Relaxed structures: Pnma GdGaO3(100) on F-43m ZnS(110)

1 cell of GdGaO3(100) on 2 of ZnS(110), with [001] along [001]; the film is strained by +1.6% and +0.2% in the plane and −0.6% along its normal. The learned potential PET-MAD placed the film on the substrate, for up to three pairs of terminations. DFT then relaxed up to 6 Å on each side of the interface, with the rest of the substrate held and the rest of the film rigid, and the same atoms of each slab alone.

The interface (14 Ga, 14 Gd, 42 O, 20 S and 20 Zn atoms), relaxed in r2SCAN+rVV10:
110
Lattice="0 5.3705 0 -7.595 0 0 0 0 50.4" pbc="T T F"
S -3.799 4.121 6.638
S -0.002 4.121 6.638
Zn -5.699 3.067 7.204
Zn -1.902 3.067 7.204
Zn -7.593 5.366 8.579
Zn -3.796 5.366 8.579
S -5.695 1.343 8.68
S -1.898 1.343 8.68
S -7.594 4.047 10.537
S -3.796 4.047 10.537
Zn -5.695 2.696 10.586
Zn -1.898 2.696 10.586
Zn -3.798 0 12.457
Zn 0 0 12.457
S -5.696 1.343 12.457
S -1.899 1.343 12.457
Zn -5.696 2.685 14.356
Zn -1.899 2.685 14.356
S -3.798 4.028 14.356
S 0 4.028 14.356
Zn -3.798 0 16.255
Zn 0 0 16.255
S -5.696 1.343 16.255
S -1.899 1.343 16.255
Zn -5.696 2.685 18.153
Zn -1.899 2.685 18.153
S -3.798 4.028 18.153
S 0 4.028 18.153
S -5.695 1.327 20.039
Zn -3.789 5.369 20.047
Zn -0.006 5.369 20.047
S -1.898 1.344 20.057
Zn -5.694 2.657 21.941
S -3.788 4.001 21.927
S -0.005 4.001 21.927
Zn -1.897 2.631 21.997
Zn -7.465 5.344 23.776
Zn -3.92 5.344 23.777
S -1.895 1.3 23.914
S -5.693 1.473 23.897
O -7.412 4.218 25.447
O -3.967 4.218 25.447
Gd -1.892 3.144 26.075
Gd -5.689 3.037 26.614
Ga -7.519 0.282 26.684
Ga -3.858 0.282 26.686
O -5.689 0.799 26.737
O -1.891 5.284 26.762
O -3.427 2.035 27.413
O -0.357 2.034 27.413
O -7.283 4.645 28.263
O -4.093 4.644 28.263
Gd -1.888 0.331 28.982
O -5.691 2.51 28.993
Ga -7.564 2.997 29.21
Ga -3.815 2.993 29.21
O -1.891 3.475 29.386
Gd -5.686 0.268 29.546
O -3.409 1.405 30.319
O -0.366 1.413 30.324
O -7.172 4.102 30.866
O -4.216 4.073 30.86
Gd -1.895 2.926 31.64
O -5.67 0.9 31.803
Ga -7.588 0.331 31.976
Ga -3.791 0.33 31.976
O -1.911 5.133 32.147
Gd -5.687 3.104 32.308
O -0.407 1.93 33.084
O -3.366 1.96 33.09
O -7.163 4.644 33.608
O -4.207 4.616 33.613
Gd -1.889 0.422 34.39
O -5.709 2.449 34.552
Ga -7.588 3.018 34.724
Ga -3.79 3.017 34.723
O -1.871 3.587 34.895
Gd -5.692 0.24 35.057
O -3.374 1.418 35.834
O -0.419 1.389 35.838
O -7.172 4.102 36.363
O -4.216 4.073 36.357
Gd -1.895 2.926 37.137
O -5.67 0.9 37.299
Ga -7.588 0.331 37.472
Ga -3.791 0.33 37.473
O -1.911 5.133 37.644
Gd -5.687 3.104 37.805
O -0.407 1.93 38.581
O -3.366 1.96 38.587
O -7.171 4.603 39.09
O -4.218 4.609 39.093
Gd -1.895 0.41 39.836
O -5.692 2.474 40.123
Ga -3.763 3.033 40.233
Ga -0.022 3.029 40.232
O -1.89 3.6 40.437
Gd -5.693 0.189 40.571
O -3.394 1.368 41.191
O -0.394 1.368 41.193
O -7.196 4.134 41.89
O -4.185 4.133 41.886
Gd -1.891 2.996 42.745
O -5.689 0.672 42.831
Ga -3.658 0.471 42.854
Ga -0.126 0.47 42.855
Gd -5.689 2.843 43.127
O -1.893 5.144 43.208
O -3.646 2.107 43.797
O -0.137 2.104 43.8

The strained slab of Pnma GdGaO3(100) alone (14 Ga, 14 Gd and 42 O atoms), relaxed in r2SCAN+rVV10:
70
Lattice="0 5.3705 0 -7.595 0 0 0 0 32" pbc="T T F"
O -7.446 3.883 6.887
O -3.929 3.883 6.886
O -5.688 0.795 7.529
Gd -1.891 3.111 7.567
Ga -7.462 0.131 7.843
Ga -3.913 0.13 7.844
O -1.89 5.332 7.835
Gd -5.688 2.982 7.966
O -3.423 1.817 8.825
O -0.358 1.818 8.824
O -7.221 4.581 9.504
O -4.153 4.579 9.503
Gd -1.887 0.389 10.144
O -5.69 2.401 10.296
Ga -7.557 2.933 10.492
Ga -3.82 2.928 10.492
O -1.89 3.456 10.558
Gd -5.685 0.191 10.866
O -3.38 1.357 11.623
O -0.392 1.364 11.628
O -7.171 4.041 12.144
O -4.215 4.012 12.138
Gd -1.893 2.865 12.918
O -5.669 0.839 13.08
Ga -7.587 0.27 13.253
Ga -3.789 0.269 13.253
O -1.91 5.072 13.425
Gd -5.686 3.043 13.586
O -3.365 1.899 14.368
O -0.406 1.869 14.361
O -7.162 4.583 14.886
O -4.205 4.555 14.891
Gd -1.888 0.361 15.668
O -5.708 2.388 15.829
Ga -7.587 2.957 16.001
Ga -3.789 2.956 16.001
O -1.87 3.526 16.172
Gd -5.691 0.179 16.335
O -0.418 1.328 17.115
O -3.372 1.357 17.112
O -7.171 4.041 17.64
O -4.215 4.012 17.634
Gd -1.893 2.865 18.414
O -5.669 0.839 18.577
Ga -7.587 0.27 18.75
Ga -3.789 0.269 18.75
O -1.91 5.072 18.922
Gd -5.686 3.043 19.083
O -3.365 1.899 19.864
O -0.406 1.869 19.858
O -7.17 4.542 20.367
O -4.217 4.548 20.371
Gd -1.893 0.349 21.113
O -5.691 2.413 21.4
Ga -3.762 2.972 21.51
Ga -0.021 2.968 21.509
O -1.888 3.539 21.714
Gd -5.692 0.128 21.848
O -3.392 1.307 22.469
O -0.393 1.307 22.471
O -7.194 4.073 23.168
O -4.184 4.072 23.164
Gd -1.89 2.935 24.023
Ga -3.656 0.41 24.131
Ga -0.125 0.409 24.133
O -5.688 0.611 24.109
Gd -5.688 2.782 24.405
O -1.892 5.083 24.485
O -3.645 2.046 25.075
O -0.135 2.043 25.078
